Relaxed surfaces of LaRu3B2 (P6/mmm)

Miller indices refer to the conventional cell with roughly a = 5.6 Å, c = 3.0 Å. A slab's termination, or an adsorbate's site, needn't be the most stable one. Unless it was free, the lattice is the bulk crystal's, which may come from another functional.

A (10-11) slab (20 B, 10 La and 30 Ru atoms), relaxed in r2SCAN:
60
Lattice="6.3453 0 0 1.4352 10.0258 0 0 0 28.4393" pbc="T T F"
Ru 4.664 2.286 8.131
B 6.48 3.091 8.498
B 4.186 8.301 8.523
La 3.47 4.943 8.633
La 7.626 9.805 8.62
Ru 3.382 0.076 9.158
Ru 2.068 2.58 9.177
Ru 7.07 5.07 9.266
Ru 5.926 7.486 9.288
B 1.509 6.932 10.044
B 4.001 1.983 10.051
Ru 3.409 7.87 10.341
Ru 5.91 2.874 10.498
B 1.473 3.826 10.824
B 5.384 8.861 10.787
La 1.451 0.69 11.517
La 5.233 5.672 11.591
Ru 4.713 0.706 11.676
Ru 3.421 3.249 11.695
Ru 2.203 5.732 11.674
Ru 7.344 8.288 11.65
B 2.882 7.625 12.525
B 5.342 2.621 12.559
Ru 4.831 8.593 12.926
Ru 0.949 3.57 12.961
B 2.865 4.526 13.404
B 6.777 9.513 13.381
La 2.87 1.406 14.22
Ru 6.043 1.406 14.22
Ru 4.804 3.908 14.243
Ru 3.588 6.419 14.22
La 6.761 6.419 14.22
Ru 2.372 8.929 14.196
B 4.311 8.312 15.036
B 6.744 3.324 15.058
Ru 2.345 4.244 15.513
Ru 6.227 9.267 15.478
B 0.399 0.191 15.88
B 4.294 5.212 15.914
Ru 3.755 9.588 16.745
Ru 1.028 2.105 16.763
Ru 6.178 4.549 16.789
Ru 4.973 7.106 16.766
La 1.943 7.166 16.848
La 4.289 2.122 16.923
B 5.703 9.011 17.616
B 1.792 3.977 17.653
Ru 7.611 9.964 17.941
Ru 3.767 4.967 18.099
B 1.74 0.828 18.389
B 5.667 5.905 18.396
Ru 1.25 5.351 19.152
Ru 6.451 7.767 19.174
Ru 3.673 0.232 19.262
Ru 2.359 2.735 19.282
La 5.895 3.032 19.819
La 3.706 7.894 19.806
B 2.99 4.536 19.917
B 7.041 9.747 19.942
Ru 1.077 0.526 20.308

A (10-11) slab (10 B, 5 La and 15 Ru atoms), relaxed in r2SCAN with the first 12 atoms held:
30
Lattice="5.5818 0 0 2.7909 5.6986 0 0 0 28.0127" pbc="T T F"
La 5.582 1.598 11.66
Ru 4.186 4.447 11.66
Ru 6.977 4.447 11.66
B 2.791 0.231 12.513
Ru 2.791 2.397 12.94
B 2.791 4.563 13.366
Ru 1.395 0.347 14.22
Ru 4.186 0.347 14.22
La 5.582 3.196 14.22
B 2.791 1.829 15.073
Ru 2.791 3.995 15.5
B 5.582 0.462 15.926
Ru 5.582 5.152 8.092
B 2.791 1.461 8.485
La 2.791 5.549 8.661
Ru 4.166 2.963 9.169
Ru 6.998 2.963 9.169
B 5.582 4.405 10
Ru 2.791 0.845 10.468
B 2.791 2.972 10.797
Ru 1.412 1.892 16.768
Ru 4.17 1.892 16.768
La 5.582 4.905 16.843
B 2.791 3.39 17.61
Ru 2.791 5.602 18.109
B 5.582 1.954 18.425
Ru 4.247 3.503 19.141
Ru 6.916 3.503 19.141
La 2.791 1.123 19.732
B 2.791 4.672 19.947

A (11-21) slab (20 B, 10 La and 30 Ru atoms), relaxed in r2SCAN:
60
Lattice="8.2209 0 0 0 9.6679 0 0 0 25.8848" pbc="T T F"
Ru 1.124 0 8.05
La 5.563 0 8.489
La 1.296 4.834 8.54
B 2.055 1.585 8.935
B 2.055 8.083 8.935
Ru 8.179 2.284 8.973
Ru 4.192 2.432 9.001
B 6.204 3.036 8.957
B 6.204 6.632 8.957
Ru 4.192 7.236 9.001
Ru 8.179 7.384 8.973
Ru 7.094 4.834 9.701
Ru 3.188 0 9.853
La 3.959 4.834 10.761
La 8.142 0 10.864
B 4.142 1.635 10.924
Ru 2.095 2.434 10.891
B 0.014 3.186 10.881
B 0.014 6.482 10.881
Ru 2.095 7.234 10.891
B 4.142 8.033 10.924
Ru 6.223 2.404 10.961
Ru 6.223 7.264 10.961
Ru 1.117 4.834 11.843
Ru 5.254 0 11.929
Ru 0.16 2.417 12.942
Ru 4.271 2.417 12.942
B 2.205 3.232 12.918
La 6.296 4.834 12.93
B 2.205 6.436 12.918
Ru 0.16 7.251 12.942
Ru 4.271 7.251 12.942
La 2.245 0 12.954
B 6.336 1.602 12.967
B 6.336 8.066 12.967
Ru 7.424 0 14.042
Ru 3.288 4.834 13.956
Ru 2.319 2.43 14.924
Ru 2.319 7.238 14.924
B 0.307 1.648 15.003
Ru 6.446 2.4 14.994
B 4.399 3.199 14.961
La 0.4 4.834 15.021
B 4.399 6.469 14.961
Ru 6.446 7.268 14.994
B 0.307 8.02 15.003
La 4.583 0 15.123
Ru 5.353 4.834 16.032
Ru 1.448 0 16.184
B 2.338 1.798 16.928
Ru 4.35 2.402 16.884
Ru 0.363 2.55 16.912
B 6.487 3.249 16.95
B 6.487 6.419 16.95
Ru 0.363 7.118 16.912
Ru 4.35 7.266 16.884
B 2.338 7.87 16.928
La 7.245 0 17.344
La 2.979 4.834 17.396
Ru 7.417 4.834 17.835

A (10-10) slab (12 B, 6 La and 18 Ru atoms), relaxed in r2SCAN:
36
Lattice="5.5818 0 0 0 6.0355 0 0 0 30.1419" pbc="T T F"
Ru 2.791 4.486 8.119
La 0 0.395 8.18
B 2.791 6.002 9.486
B 2.791 3.025 9.565
Ru 1.422 1.521 10.189
Ru 4.159 1.521 10.189
Ru 1.291 4.487 10.166
Ru 4.29 4.487 10.166
B 0 3.003 11.086
B 0 5.996 11.101
Ru 0 1.47 12.613
La 2.791 6.009 12.587
La 2.791 3.008 12.746
Ru 0 4.505 12.684
B 0 2.981 14.279
B 0 6.015 14.269
Ru 1.4 1.478 15.049
Ru 4.182 1.478 15.049
Ru 1.391 4.496 15.093
Ru 4.191 4.496 15.093
B 2.791 2.997 15.873
B 2.791 5.999 15.863
La 0 6.025 17.396
Ru 2.791 1.487 17.458
Ru 2.791 4.488 17.529
La 0 2.991 17.554
B 2.791 2.979 19.041
B 2.791 6.021 19.056
Ru 1.499 1.469 19.975
Ru 4.082 1.469 19.975
Ru 1.369 4.539 19.953
Ru 4.213 4.539 19.953
B 0 0.007 20.577
B 0 2.985 20.656
Ru 0 1.468 22.023
La 2.791 3.413 21.962

A (20-21) slab (24 B, 12 La and 36 Ru atoms), relaxed in r2SCAN:
72
Lattice="5.5818 0 0 0 15.4653 0 0 0 26.959" pbc="T T F"
La 0 14.597 7.636
B 2.791 3.562 8.64
B 0 11.221 8.599
Ru 2.791 1.454 8.847
Ru 1.453 5.294 8.89
Ru 4.128 5.294 8.89
Ru 0 9.119 8.929
Ru 1.467 12.817 8.893
Ru 4.115 12.817 8.893
B 2.791 14.601 9.048
La 2.791 9.51 9.213
B 0 6.82 9.253
La 0 2.255 9.445
B 0 13.444 10.347
B 2.791 5.749 10.432
Ru 1.369 15.189 10.544
Ru 4.212 15.189 10.544
Ru 2.791 3.602 10.715
Ru 1.412 7.45 10.71
Ru 4.17 7.45 10.71
Ru 0 11.274 10.708
B 2.791 1.377 10.918
B 0 9.098 11.002
La 2.791 12.252 11.549
La 0 4.697 11.622
B 0 0.357 12.168
B 2.791 8.072 12.309
Ru 1.365 2.06 12.462
Ru 4.217 2.06 12.462
Ru 1.422 9.752 12.523
Ru 4.16 9.752 12.523
Ru 0 13.643 12.478
Ru 2.791 5.925 12.611
B 2.791 3.7 12.897
B 0 11.444 12.86
La 2.791 14.794 13.352
La 0 7.071 13.607
B 0 2.7 14.062
B 2.791 10.421 14.099
Ru 0 0.475 14.348
Ru 1.369 12.113 14.436
Ru 4.213 12.113 14.436
Ru 1.426 4.339 14.497
Ru 4.156 4.339 14.497
Ru 2.791 8.222 14.481
B 0 13.793 14.65
B 2.791 6.043 14.791
La 2.791 1.702 15.337
La 0 9.613 15.41
B 0 5.023 16.041
B 2.791 12.767 15.957
Ru 0 2.798 16.244
Ru 1.379 14.415 16.249
Ru 4.202 14.415 16.249
Ru 2.791 10.591 16.251
Ru 1.421 6.676 16.415
Ru 4.16 6.676 16.415
B 0 0.65 16.527
B 2.791 8.421 16.612
La 2.791 4.145 17.514
La 0 12.355 17.746
B 2.791 15.045 17.706
B 0 7.264 17.911
Ru 2.791 12.746 18.03
Ru 1.338 1.106 18.069
Ru 4.244 1.106 18.069
Ru 0 4.946 18.112
Ru 1.324 9.048 18.066
Ru 4.258 9.048 18.066
B 0 2.838 18.319
B 2.791 10.644 18.36
La 2.791 7.268 19.323

A (30-31) slab (32 B, 16 La and 48 Ru atoms), relaxed in r2SCAN:
96
Lattice="5.5818 0 0 0 20.5258 0 0 0 27.0111" pbc="T T F"
La 0 17.956 7.532
Ru 2.791 19.542 8.282
La 2.791 9.384 8.376
Ru 1.499 5.133 8.522
Ru 4.083 5.133 8.522
B 0 14.048 8.638
B 2.791 3.309 8.708
B 0 6.515 8.747
Ru 1.431 15.692 8.678
Ru 4.151 15.692 8.678
B 2.791 17.4 8.695
Ru 0 12.044 9.213
Ru 2.791 1.359 9.363
La 0 1.974 9.507
La 2.791 12.766 9.735
Ru 1.361 7.733 9.816
Ru 4.22 7.733 9.816
B 2.791 5.962 9.894
B 0 9.362 10.035
B 0 16.446 10.097
Ru 1.332 18.239 10.085
Ru 4.25 18.239 10.085
B 2.791 19.768 10.315
Ru 2.791 3.886 10.692
Ru 0 14.402 10.718
Ru 1.414 10.456 11.121
Ru 4.168 10.456 11.121
La 0 5.044 11.301
B 2.791 8.748 11.253
B 0 12.219 11.261
La 2.791 15.6 11.42
Ru 1.356 0.246 11.494
Ru 4.226 0.246 11.494
B 2.791 1.887 11.481
B 0 19.046 11.613
Ru 2.791 6.642 11.954
Ru 0 16.977 12.224
B 2.791 11.392 12.635
La 0 7.855 12.711
Ru 1.418 13.136 12.696
Ru 4.164 13.136 12.696
Ru 1.364 2.857 12.811
Ru 4.218 2.857 12.811
B 2.791 4.566 12.77
B 0 14.834 12.849
B 0 1.158 12.97
La 2.791 18.237 13.049
Ru 2.791 9.296 13.321
Ru 0 19.601 13.69
B 2.791 7.213 14.042
La 0 10.66 13.962
B 0 3.805 14.241
Ru 1.427 5.514 14.2
Ru 4.155 5.514 14.2
B 2.791 14.063 14.162
La 2.791 0.516 14.3
Ru 1.373 15.761 14.315
Ru 4.209 15.761 14.315
B 0 17.505 14.376
Ru 2.791 11.92 14.787
Ru 0 1.729 15.057
B 2.791 9.851 15.398
B 0 6.484 15.53
Ru 1.435 8.126 15.517
Ru 4.146 8.126 15.517
La 0 13.297 15.591
La 2.791 3.327 15.71
B 2.791 16.678 15.75
B 0 20.149 15.759
Ru 1.377 18.441 15.89
Ru 4.205 18.441 15.89
Ru 0 4.486 16.319
Ru 2.791 14.495 16.293
B 0 9.129 16.696
Ru 1.459 10.658 16.926
Ru 4.123 10.658 16.926
B 2.791 12.451 16.914
B 2.791 19.535 16.976
B 0 2.409 17.117
Ru 1.43 0.638 17.195
Ru 4.152 0.638 17.195
La 0 16.131 17.276
La 2.791 6.397 17.504
Ru 0 7.012 17.648
Ru 2.791 16.853 17.798
B 2.791 1.856 18.264
B 0 5.063 18.303
B 0 11.497 18.316
Ru 1.36 13.205 18.333
Ru 4.222 13.205 18.333
B 2.791 14.849 18.374
Ru 1.292 3.239 18.489
Ru 4.289 3.239 18.489
La 0 19.513 18.635
Ru 0 9.355 18.729
La 2.791 10.941 19.479

A (21-31) slab (28 B, 14 La and 42 Ru atoms), relaxed in r2SCAN:
84
Lattice="6.3453 0 0 0.8306 16.4208 0 0 0 26.5805" pbc="T T F"
Ru 4.3 1.249 7.939
B 4.059 16.021 8.196
La 5.613 13.445 8.279
La 4.923 5.267 8.378
B 2.439 8.3 8.463
Ru 2.63 10.335 8.577
Ru 2.069 2.183 8.684
Ru 2.208 6.291 8.741
Ru 2.842 14.422 8.703
B 1.419 4.004 9.231
B 1.936 12.269 9.239
Ru 5.9 2.962 9.479
Ru 6.405 11.257 9.508
B 4.268 10.297 9.746
B 3.863 2.049 9.77
La 7.079 16.223 9.981
La 6.491 8.053 10.065
Ru 3.906 12.387 10.121
Ru 3.156 0.08 10.207
Ru 3.382 4.134 10.186
Ru 3.594 8.281 10.169
B 2.876 6.219 10.688
B 3.284 14.433 10.712
Ru 0.869 5.24 10.877
Ru 1.372 13.415 10.935
B 5.35 4.157 11.215
B 5.796 12.383 11.227
Ru 4.809 6.255 11.644
La 1.853 10.275 11.717
Ru 5.046 10.367 11.743
Ru 5.276 14.493 11.654
La 1.365 2.065 11.812
Ru 4.623 2.151 11.773
B 3.903 0.116 12.25
B 4.316 8.334 12.271
Ru 2.335 7.369 12.463
Ru 2.773 15.535 12.497
B 0.429 6.303 12.742
B 0.825 14.522 12.766
Ru 5.83 0.171 13.287
La 2.87 4.291 13.29
Ru 6.043 4.291 13.29
Ru 6.256 8.412 13.294
La 3.286 12.502 13.29
Ru 6.458 12.502 13.29
B 5.311 2.279 13.839
B 5.747 10.482 13.814
Ru 3.406 1.214 14.118
Ru 3.798 9.468 14.083
B 1.424 0.249 14.309
B 1.838 8.467 14.331
Ru 1.118 6.432 14.807
La 4.376 6.518 14.769
Ru 1.525 14.637 14.837
Ru 0.931 2.328 14.936
Ru 1.295 10.511 14.927
La 4.719 14.729 14.864
B 0.391 4.426 15.365
B 0.776 12.621 15.354
Ru 5.199 11.588 15.646
Ru 4.872 3.343 15.704
B 2.865 2.363 15.892
B 3.287 10.571 15.868
Ru 2.147 0.302 16.411
Ru 2.358 4.449 16.395
Ru 2.585 8.503 16.374
La 5.595 0.53 16.515
Ru 2.666 12.616 16.46
La 5.838 8.781 16.599
B 1.878 6.534 16.81
B 2.303 14.707 16.834
Ru 6.186 5.621 17.102
Ru 6.511 13.746 17.073
B 4.322 4.579 17.349
B 4.635 12.735 17.341
Ru 3.533 2.292 17.84
Ru 3.672 6.4 17.897
Ru 3.73 10.582 17.877
Ru 3.942 14.669 18.004
B 3.302 0.283 18.117
La 0.818 3.316 18.202
La 0.959 11.558 18.301
B 2.512 8.983 18.385
Ru 1.441 7.334 18.641

A (10-10) slab (24 B, 12 La and 36 Ru atoms), relaxed in r2SCAN:
72
Lattice="6.3453 0 0 0.6046 10.6184 0 0 0 30.1419" pbc="T T F"
Ru 3.069 0.265 7.99
Ru 1.846 2.394 7.991
La 4.757 3.092 8.075
La 0.771 10.189 8.074
B 1.033 3.958 9.597
B 4.484 9.315 9.595
B 2.455 1.328 9.682
B 5.93 6.636 9.955
Ru 1.547 5.959 10.143
Ru 3.97 7.315 10.142
Ru 4.458 0.672 10.185
Ru 0.454 1.983 10.188
Ru 2.972 3.411 10.183
Ru 5.44 4.647 10.209
Ru 6.422 8.625 10.208
Ru 2.545 9.862 10.184
B 3.469 5.33 11.024
B 2.047 7.944 11.024
B 0.015 0.018 11.095
B 4.897 2.637 11.094
La 2.43 1.314 12.648
La 1.064 4.017 12.641
Ru 4.209 3.974 12.638
Ru 2.76 6.64 12.623
Ru 1.301 9.29 12.637
La 4.47 9.269 12.633
Ru 5.621 1.329 12.662
La 5.927 6.632 12.804
B 3.47 5.314 14.239
B 4.909 2.659 14.267
B 2.041 7.96 14.25
B 0.608 10.612 14.271
Ru 2.961 3.307 15.049
Ru 4.4 0.664 15.071
Ru 0.506 1.998 15.081
Ru 5.427 4.628 15.084
Ru 1.53 5.973 15.071
Ru 3.978 7.318 15.058
Ru 6.444 8.638 15.093
Ru 2.554 9.948 15.061
B 2.452 1.334 15.871
B 1.019 3.986 15.892
B 5.934 6.631 15.902
B 4.496 9.286 15.875
La 3.478 5.313 17.338
La 0.025 0.013 17.494
Ru 1.759 2.656 17.505
La 4.935 2.677 17.509
Ru 6.645 5.306 17.519
La 1.995 7.928 17.501
Ru 5.196 7.972 17.504
Ru 3.784 10.617 17.48
B 2.44 1.31 19.047
B 4.508 9.309 19.048
B 1.013 4.002 19.118
B 5.936 6.616 19.118
Ru 2.983 3.321 19.934
Ru 3.965 7.299 19.933
Ru 4.343 0.655 19.957
Ru 0.515 2.084 19.958
Ru 5.435 4.631 20
Ru 1.512 5.987 19.999
Ru 6.433 8.535 19.959
Ru 2.605 9.963 19.954
B 3.475 5.309 20.187
B 0 0 20.46
B 4.921 2.631 20.547
B 2.027 7.988 20.545
La 2.288 1.757 22.068
La 4.648 8.854 22.067
Ru 5.731 1.063 22.152
Ru 1.214 9.552 22.151
